Relaxed point defects in ZnS (R3m)

Each is one defect in a periodic cell, named by the atoms that it adds and removes. Nearby atoms may have rearranged, and its site needn't be the most stable one. Unless it was free, the lattice is the bulk crystal's, which may come from another functional.

Br in place of one S atom (BrS34Zn35, charge -1), relaxed in r2SCAN:
70
Lattice="-7.6139 -6.5938 0 1.9035 -9.8907 0 0 -2.1979 15.6019" pbc="T T T"
Zn -3.754 -6.58 0.032
Zn -3.778 -13.199 0.114
Zn -1.886 -3.261 0.119
Br -7.11 -6.666 2.001
S -5.735 -9.924 2.324
S -2.19 -9.896 2.25
S -3.63 -6.514 2.349
S -0.008 -6.395 2.285
S -3.911 -13.314 2.383
S -1.938 -2.984 2.403
Zn -3.917 -11.176 3.082
Zn -1.761 -7.733 3.085
Zn -3.78 -4.248 3.057
Zn -0.142 -4.226 3.1
Zn -5.292 -7.846 3.17
Zn -0.175 -10.238 3.396
Zn 0.964 -8.168 3.479
S -3.791 -10.989 5.447
S -3.793 -4.409 5.442
S -5.703 -7.709 5.454
S -1.898 -7.688 5.466
S 0.002 -4.412 5.457
S -5.677 -14.279 5.556
S -0.015 -11.067 5.607
Zn -5.738 -16.487 6.246
Zn -3.761 -13.173 6.224
Zn -5.706 -9.916 6.219
Zn -3.806 -6.593 6.22
Zn -1.896 -9.883 6.253
Zn 0.011 -6.601 6.264
Zn -1.907 -3.369 6.281
S -5.679 -16.501 8.595
S -3.772 -13.191 8.577
S -5.693 -9.899 8.569
S -1.889 -9.877 8.595
S -3.792 -6.601 8.569
S 0.007 -6.593 8.603
S -1.894 -3.319 8.62
Zn -5.684 -14.291 9.328
Zn -3.78 -10.999 9.335
Zn 0.018 -10.998 9.342
Zn -1.894 -14.309 9.374
Zn -5.677 -7.705 9.357
Zn -1.893 -7.686 9.378
Zn 0.025 -4.4 9.365
S -5.701 -14.266 11.664
S -1.892 -14.312 11.701
S -3.742 -11.019 11.657
S 0.033 -10.992 11.682
S -5.671 -7.691 11.689
S -1.881 -7.684 11.71
S 0.028 -4.383 11.692
Zn -5.682 -16.456 12.432
Zn -5.632 -9.912 12.395
Zn -3.797 -13.206 12.476
Zn 0 -13.191 12.458
Zn -1.869 -9.888 12.466
Zn -3.784 -6.6 12.528
Zn 0.018 -6.573 12.492
S -5.681 -16.443 14.745
S -5.584 -9.931 14.698
S -3.802 -13.229 14.787
S 0.004 -13.18 14.776
S -1.865 -9.887 14.783
S -3.771 -6.577 14.846
S -0.003 -6.563 14.811
Zn -7.533 -8.8 15.199
Zn -5.687 -12.1 15.595
Zn -1.92 -12.087 15.573
Zn 0.022 -8.775 15.592

Br in place of one S atom (BrS34Zn35, atomic moments summing to 0.5 μB), relaxed in r2SCAN:
70
Lattice="-7.6139 -6.5938 0 1.9035 -9.8907 0 0 -2.1979 15.6019" pbc="T T T"
Zn -5.662 -9.855 0.012
Zn -1.869 -9.915 0.013
Zn -3.736 -6.57 0.034
Zn -1.883 -3.429 0.026
Zn -3.68 -13.094 0.056
Zn 0.001 -0.231 0.068
Zn -0.921 -6.043 0.35
S -5.724 -9.894 2.343
S -1.913 -9.872 2.345
S -5.721 -16.501 2.36
S -3.789 -13.188 2.353
S -3.836 -6.615 2.371
S 0.001 -6.597 2.405
S -1.898 -3.261 2.368
Zn -5.698 -14.293 3.11
Zn -3.809 -10.979 3.117
Zn -3.776 -4.413 3.111
Zn -0.028 -10.976 3.159
Zn -5.721 -7.711 3.157
Zn -1.91 -7.68 3.163
Zn -0.012 -4.399 3.158
S -3.807 -4.395 5.448
S -5.704 -14.289 5.455
S -3.807 -10.99 5.451
S -0.009 -10.976 5.486
S -5.72 -7.693 5.485
S -1.913 -7.695 5.491
S -0.003 -4.386 5.483
Zn -3.808 -13.185 6.225
Zn -5.707 -9.892 6.238
Zn -3.817 -6.584 6.24
Zn 0.001 -6.59 6.227
Zn -1.916 -3.289 6.235
Zn -5.718 -16.474 6.25
Zn -1.92 -9.889 6.259
S -5.712 -16.487 8.584
S -3.805 -13.184 8.56
S -5.707 -9.889 8.567
S -1.911 -9.887 8.589
S -3.81 -6.589 8.577
S 0.004 -6.589 8.568
S -1.907 -3.297 8.567
Zn -5.702 -14.282 9.336
Zn -1.906 -14.28 9.347
Zn -0.006 -11.002 9.345
Zn -5.703 -7.701 9.344
Zn 0.004 -4.389 9.341
Zn -3.812 -10.996 9.353
Zn -1.897 -7.686 9.351
S -5.686 -14.275 11.672
S -1.894 -14.278 11.681
S -3.812 -10.992 11.681
S -0.013 -11.009 11.684
S -5.688 -7.71 11.682
S -1.891 -7.684 11.689
S 0.005 -4.381 11.674
Zn -5.708 -16.489 12.262
Zn 0.016 -6.579 12.449
Zn -3.787 -13.181 12.475
Zn 0.009 -13.201 12.496
Zn -5.709 -9.906 12.487
Zn -1.914 -9.88 12.459
Zn -3.805 -6.576 12.455
S 0.107 -6.528 14.744
Br -5.786 -16.479 14.821
S -0.005 -13.263 14.826
S -3.788 -13.173 14.806
S -1.928 -9.975 14.76
S -5.664 -9.861 14.817
S -3.852 -6.589 14.769

Br in place of one S atom (BrS79Zn80, charge +1), relaxed in r2SCAN:
160
Lattice="-15.2278 0 0 -7.6139 -13.1877 0 -7.6139 4.3959 15.6019" pbc="T T T"
S -20.932 -9.891 2.324
S -17.13 -9.894 2.325
S -13.325 -9.892 2.325
S -9.523 -9.888 2.323
S -19.032 -6.598 2.329
S -15.227 -6.597 2.325
S -11.422 -6.596 2.328
S -7.612 -6.594 2.323
S -17.13 -3.305 2.324
S -13.322 -3.305 2.324
S -9.512 -3.302 2.323
S -5.71 -3.3 2.323
S -15.229 -0.002 2.343
S -11.415 -0.002 2.324
S -7.614 -0.001 2.329
S -3.813 0.002 2.322
Zn -22.843 -10.973 3.078
Zn -19.029 -10.993 3.103
Zn -15.226 -10.991 3.108
Zn -11.426 -10.989 3.101
Zn -20.937 -7.692 3.105
Zn -17.128 -7.698 3.107
Zn -13.324 -7.697 3.107
Zn -9.517 -7.689 3.103
Zn -19.037 -4.402 3.104
Zn -15.226 -4.404 3.101
Zn -11.414 -4.401 3.104
Zn -7.61 -4.4 3.113
Zn -17.149 -1.109 3.079
Zn -13.312 -1.11 3.08
Zn -9.512 -1.107 3.105
Zn -5.714 -1.104 3.103
S -22.844 -10.96 5.433
S -19.031 -10.99 5.447
S -15.225 -10.988 5.448
S -11.424 -10.987 5.446
S -20.94 -7.693 5.448
S -17.129 -7.695 5.447
S -13.326 -7.693 5.448
S -9.514 -7.688 5.446
S -19.037 -4.394 5.447
S -15.224 -4.398 5.446
S -11.414 -4.397 5.446
S -17.157 -1.113 5.434
S -13.298 -1.114 5.434
S -9.513 -1.105 5.447
S -5.712 -1.102 5.446
S -7.612 -4.396 5.455
Zn -15.226 0 5.918
Zn -24.761 -9.877 6.216
Zn -20.922 -9.885 6.215
Zn -17.124 -9.888 6.236
Zn -13.329 -9.886 6.239
Zn -22.84 -6.591 6.242
Zn -19.031 -6.595 6.226
Zn -15.227 -6.6 6.236
Zn -11.422 -6.596 6.228
Zn -20.939 -3.297 6.243
Zn -17.129 -3.314 6.214
Zn -13.317 -3.316 6.213
Zn -9.514 -3.299 6.242
Zn -19.053 0.009 6.216
Zn -11.4 0.005 6.212
Zn -7.613 0.004 6.229
S -24.769 -9.877 8.564
S -20.909 -9.874 8.564
S -17.129 -9.887 8.576
S -13.333 -9.891 8.577
S -22.846 -6.596 8.579
S -19.032 -6.598 8.565
S -15.227 -6.604 8.575
S -11.426 -6.598 8.566
S -20.938 -3.297 8.58
S -17.13 -3.33 8.563
S -13.319 -3.332 8.562
S -9.52 -3.296 8.579
S -19.064 0.013 8.564
Br -15.225 -0.005 8.562
S -11.391 0.01 8.56
S -7.613 0.005 8.567
Zn -24.759 -7.669 9.371
Zn -20.93 -7.666 9.368
Zn -17.134 -7.693 9.369
Zn -13.325 -7.696 9.368
Zn -22.845 -4.396 9.367
Zn -19.052 -4.421 9.368
Zn -15.224 -4.425 9.381
Zn -11.404 -4.423 9.373
Zn -13.076 -1.245 9.449
Zn -20.969 -1.103 9.373
Zn -9.487 -1.103 9.372
Zn -19.059 2.21 9.383
Zn -11.399 2.205 9.382
Zn -7.619 2.197 9.368
Zn -15.223 2.475 9.449
Zn -17.375 -1.243 9.451
S -24.743 -7.693 11.701
S -20.93 -7.695 11.699
S -17.123 -7.698 11.7
S -13.323 -7.695 11.7
S -22.835 -4.399 11.699
S -19.029 -4.403 11.699
S -15.223 -4.395 11.703
S -11.416 -4.401 11.702
S -20.936 -1.099 11.702
S -17.138 -1.106 11.723
S -13.307 -1.108 11.721
S -9.51 -1.101 11.701
S -19.03 2.195 11.704
S -15.226 2.212 11.722
S -11.419 2.194 11.704
S -7.609 2.198 11.7
Zn -26.648 -6.6 12.485
Zn -22.835 -6.595 12.48
Zn -19.022 -6.601 12.484
Zn -15.221 -6.599 12.483
Zn -24.736 -3.302 12.48
Zn -20.932 -3.301 12.48
Zn -17.13 -3.32 12.5
Zn -13.314 -3.321 12.501
Zn -22.836 0.003 12.484
Zn -19.052 0.007 12.503
Zn -15.221 -0.001 12.473
Zn -11.393 0.005 12.5
Zn -20.936 3.297 12.484
Zn -17.147 3.312 12.503
Zn -13.303 3.308 12.502
Zn -9.508 3.294 12.483
S -26.652 -6.593 14.81
S -22.846 -6.591 14.806
S -19.041 -6.59 14.81
S -15.233 -6.595 14.813
S -24.749 -3.296 14.806
S -20.944 -3.295 14.806
S -17.138 -3.294 14.818
S -13.326 -3.296 14.82
S -22.845 0.001 14.81
S -19.041 0.002 14.819
S -15.233 0.002 14.793
S -11.423 0 14.818
S -20.949 3.302 14.813
S -17.136 3.302 14.82
S -13.33 3.3 14.82
S -9.519 3.3 14.813
Zn -26.658 -8.787 15.589
Zn -22.847 -8.783 15.595
Zn -19.038 -8.786 15.587
Zn -15.235 -8.788 15.596
Zn -24.749 -5.492 15.59
Zn -20.946 -5.491 15.589
Zn -17.138 -5.494 15.588
Zn -13.328 -5.497 15.589
Zn -22.847 -2.196 15.59
Zn -19.046 -2.197 15.594
Zn -15.232 -2.196 15.591
Zn -11.42 -2.198 15.595
Zn -20.947 1.104 15.589
Zn -17.137 1.103 15.59
Zn -13.329 1.101 15.59
Zn -9.518 1.103 15.589

Br in place of one S atom (BrS34Zn35, charge +1), relaxed in HSE06:
70
Lattice="-7.6139 -6.5938 0 1.9035 -9.8907 0 0 -2.1979 15.6019" pbc="T T T"
Zn -5.703 -16.474 0.005
Zn -5.702 -9.886 0.003
Zn -1.899 -9.883 0.004
Zn -3.798 -6.585 0.002
Zn -1.896 -3.291 0.005
S -3.793 -13.18 2.335
S -5.707 -9.889 2.338
S -1.901 -9.883 2.339
S -3.796 -6.589 2.337
S 0.004 -6.588 2.333
S -1.897 -3.296 2.34
S -5.702 -16.476 2.352
Zn -5.699 -14.264 3.095
Zn -3.799 -10.985 3.11
Zn -0.004 -10.992 3.095
Zn -5.688 -7.699 3.096
Zn -1.893 -7.688 3.11
Zn -3.799 -4.396 3.109
Zn 0.006 -4.395 3.11
S -5.695 -14.252 5.451
S -3.795 -10.986 5.454
S -0.02 -11.003 5.452
S -5.671 -7.707 5.453
S -1.891 -7.687 5.455
S -3.799 -4.395 5.452
S 0.007 -4.393 5.455
Zn -5.702 -16.481 5.917
Zn -3.78 -13.175 6.223
Zn -5.705 -9.905 6.22
Zn -1.91 -9.873 6.222
Zn -3.786 -6.581 6.221
Zn -0.004 -6.583 6.219
Zn -1.898 -3.309 6.219
Br -5.701 -16.476 8.557
S -3.769 -13.179 8.565
S -5.715 -9.915 8.563
S -1.915 -9.863 8.564
S -3.777 -6.589 8.564
S 0 -6.567 8.562
S -1.909 -3.311 8.561
Zn -1.895 -14.306 9.381
Zn -5.694 -14.022 9.449
Zn -0.215 -11.111 9.443
Zn -3.798 -10.987 9.358
Zn -5.481 -7.823 9.443
Zn -1.87 -7.679 9.38
Zn -0.01 -4.378 9.382
S -5.696 -14.272 11.72
S -1.892 -14.283 11.697
S -3.798 -10.98 11.684
S 0.001 -10.989 11.715
S -5.69 -7.692 11.715
S -1.891 -7.686 11.697
S 0.01 -4.388 11.699
Zn -5.702 -16.48 12.478
Zn -3.782 -13.167 12.497
Zn 0.009 -13.194 12.504
Zn -5.7 -9.899 12.503
Zn -1.91 -9.876 12.498
Zn -3.786 -6.579 12.502
Zn -0.004 -6.578 12.501
S -5.701 -16.48 14.804
S -3.797 -13.182 14.816
S 0.007 -13.181 14.826
S -5.701 -9.885 14.825
S -1.894 -9.885 14.817
S -3.798 -6.587 14.822
S 0.009 -6.588 14.82
Zn -3.802 -15.377 15.6
Zn 0.007 -8.785 15.598

Br in place of one S atom (BrS34Zn35, atomic moments summing to 0.5 μB), relaxed in HSE06:
70
Lattice="-7.6139 -6.5938 0 1.9035 -9.8907 0 0 -2.1979 15.6019" pbc="T T T"
Zn -5.706 -16.474 0.008
Zn -5.702 -9.894 0.002
Zn -1.9 -9.882 0.002
Zn -1.893 -3.295 0.007
S -5.701 -16.48 2.349
S -3.786 -13.182 2.323
S -5.704 -9.902 2.33
S -1.901 -9.887 2.332
S -3.795 -6.586 2.327
S 0.004 -6.589 2.322
S -1.892 -3.306 2.335
Zn -5.695 -14.262 3.089
Zn -3.795 -10.99 3.116
Zn -0.005 -11 3.095
Zn -5.683 -7.707 3.09
Zn -1.893 -7.691 3.106
Zn -3.796 -4.396 3.114
Zn 0.011 -4.4 3.117
S -5.696 -14.241 5.424
S -3.796 -10.983 5.45
S -0.026 -11.005 5.433
S -5.67 -7.71 5.427
S -1.891 -7.687 5.436
S -3.797 -4.395 5.444
S 0.012 -4.387 5.451
Zn -5.703 -16.475 5.952
Zn -3.783 -13.177 6.227
Zn -5.703 -9.895 6.239
Zn -1.908 -9.869 6.235
Zn -3.788 -6.586 6.231
Zn -0.004 -6.583 6.226
Zn -1.897 -3.306 6.232
Br -5.708 -16.465 8.536
S -3.746 -13.179 8.56
S -5.742 -9.921 8.574
S -1.953 -9.858 8.568
S -3.739 -6.6 8.563
S 0.037 -6.562 8.56
S -1.925 -3.309 8.566
Zn -1.89 -14.326 9.382
Zn -5.666 -14.05 9.447
Zn -0.202 -11.076 9.429
Zn -3.823 -10.989 9.356
Zn -5.503 -7.794 9.425
Zn -1.836 -7.675 9.371
Zn -0.031 -4.383 9.383
S -5.698 -14.267 11.74
S -1.894 -14.278 11.71
S -3.801 -10.974 11.694
S -0.011 -10.991 11.733
S -5.693 -7.702 11.729
S -1.9 -7.684 11.701
S 0.009 -4.384 11.711
Zn -5.707 -16.483 12.468
Zn -3.785 -13.163 12.495
Zn 0.007 -13.19 12.511
Zn -5.701 -9.897 12.513
Zn -1.913 -9.871 12.5
Zn -3.796 -6.579 12.493
Zn -0.009 -6.578 12.492
S -5.7 -16.481 14.805
S -3.795 -13.183 14.822
S 0.007 -13.186 14.842
S -5.705 -9.893 14.844
S -1.898 -9.883 14.827
S -3.792 -6.584 14.821
S 0.009 -6.587 14.819
Zn -3.799 -15.38 15.592
Zn -3.802 -8.78 15.598
Zn 0.008 -8.785 15.59

Br in place of one S atom (BrS34Zn35, charge -1), loosely relaxed in HSE06:
70
Lattice="-7.6139 -6.5938 0 1.9035 -9.8907 0 0 -2.1979 15.6019" pbc="T T T"
Zn -1.878 -9.889 0.002
Zn -7.596 -6.605 0
Zn -1.899 -3.314 0.012
S -5.675 -16.498 2.341
S -3.774 -13.198 2.32
S -5.689 -9.926 2.3
S -1.897 -9.884 2.334
S -3.765 -6.58 2.309
S 0.021 -6.586 2.321
S -1.896 -3.31 2.338
Zn -5.638 -7.731 3.049
Zn -5.684 -14.272 3.09
Zn -3.789 -11.011 3.121
Zn 0.004 -11.001 3.092
Zn -1.874 -7.691 3.118
Zn 0.014 -4.392 3.128
Zn -3.789 -4.401 3.156
S -5.673 -14.248 5.407
S -3.801 -11.04 5.435
S -0.004 -11.005 5.411
S -5.588 -7.748 5.354
S -1.868 -7.7 5.438
S 0.003 -4.364 5.448
S -3.776 -4.386 5.478
Zn -5.639 -16.507 5.84
Zn -5.683 -9.913 6.25
Zn -1.915 -9.901 6.225
Zn 0.022 -6.575 6.224
Zn -3.759 -6.584 6.264
Zn -3.776 -13.207 6.366
Zn -1.889 -3.279 6.366
Br -5.253 -16.613 8.242
S -2.181 -9.897 8.508
S -0.017 -6.367 8.515
S -3.962 -13.366 8.64
S -5.719 -9.946 8.578
S -3.639 -6.51 8.584
S -1.96 -3.001 8.647
Zn -1.893 -14.142 9.304
Zn -3.908 -11.21 9.322
Zn -1.759 -7.716 9.32
Zn -0.148 -4.204 9.34
Zn -5.301 -7.849 9.393
Zn -0.161 -10.138 9.664
Zn 1.055 -8.081 9.696
S -1.889 -14.292 11.682
S -3.792 -10.973 11.679
S -5.702 -7.699 11.684
S -1.894 -7.692 11.697
S 0.007 -4.4 11.695
S -5.662 -14.257 11.823
S -0.008 -11.051 11.836
Zn -5.734 -16.475 12.483
Zn 0.001 -13.251 12.504
Zn -3.744 -13.15 12.472
Zn -5.704 -9.902 12.46
Zn -1.895 -9.883 12.494
Zn -3.801 -6.587 12.452
Zn 0.006 -6.592 12.489
S -5.677 -16.495 14.837
S -3.769 -13.183 14.819
S 0.02 -13.212 14.847
S -5.692 -9.898 14.808
S -1.895 -9.889 14.835
S -3.792 -6.591 14.795
S 0.006 -6.595 14.827
Zn -3.78 -15.378 15.591
Zn -5.689 -12.102 15.572
Zn -3.796 -8.778 15.583
Zn 0.021 -8.795 15.588
